Relaxed surfaces of Pt2SbBi (Pmmn)

Miller indices refer to the conventional cell with roughly a = 4.2 Å, b = 5.5 Å, c = 7.4 Å. A slab's termination, or an adsorbate's site, needn't be the most stable one. Unless it was free, the lattice is the bulk crystal's, which may come from another functional.

A (001) slab (2 Bi, 4 Pt and 2 Sb atoms), relaxed in RPBE:
8
Lattice="4.3396 0 0 0 5.5955 0 0 0 20.8098" pbc="T T F"
Bi 1.085 4.197 7.394
Pt 3.255 2.8 8.741
Pt 3.255 5.593 8.741
Sb 1.085 1.399 9.645
Sb 3.255 4.197 11.165
Pt 1.085 0.002 12.069
Pt 1.085 2.796 12.069
Bi 3.255 1.399 13.416

A (001) slab with H added as an adsorbate (4 Bi, 1 H, 8 Pt and 4 Sb atoms), relaxed in RPBE with the first 8 atoms held:
17
Lattice="4.3396 5.5955 0 -4.3396 5.5955 0 0 0 20.8098" pbc="T T F"
Bi -3.255 4.197 6.144
Bi 1.085 4.197 6.144
Pt -1.085 2.8 7.491
Pt -1.085 5.593 7.491
Pt 3.255 5.593 7.491
Pt -1.085 8.395 7.491
Sb 1.085 1.399 8.395
Sb 1.085 6.994 8.395
Sb -1.113 4.197 9.897
Sb -1.056 9.792 9.896
Pt -3.254 5.625 10.83
Pt 1.085 8.363 10.829
Pt 1.085 2.804 10.949
Pt 1.085 5.59 10.949
H 1.087 4.197 12.045
Bi -1.085 1.4 12.25
Bi -1.084 6.994 12.25

A (001) slab with H added as an adsorbate (4 Bi, 1 H, 8 Pt and 4 Sb atoms), relaxed in RPBE with the first 8 atoms held:
17
Lattice="4.3396 5.5955 0 -4.3396 5.5955 0 0 0 20.8098" pbc="T T F"
Bi -3.255 4.197 6.144
Bi 1.085 4.197 6.144
Pt -1.085 2.8 7.491
Pt -1.085 5.593 7.491
Pt 3.255 5.593 7.491
Pt -1.085 8.395 7.491
Sb 1.085 1.399 8.395
Sb 1.085 6.994 8.395
Sb -1.091 4.149 9.904
Sb 3.249 4.245 9.904
Pt 1.142 2.782 10.822
Pt 1.032 5.539 10.823
Pt -3.197 5.611 10.822
Pt 1.032 8.45 10.823
H 0.189 1.399 11.468
Bi -0.98 6.994 12.24
Bi 2.565 6.994 12.583
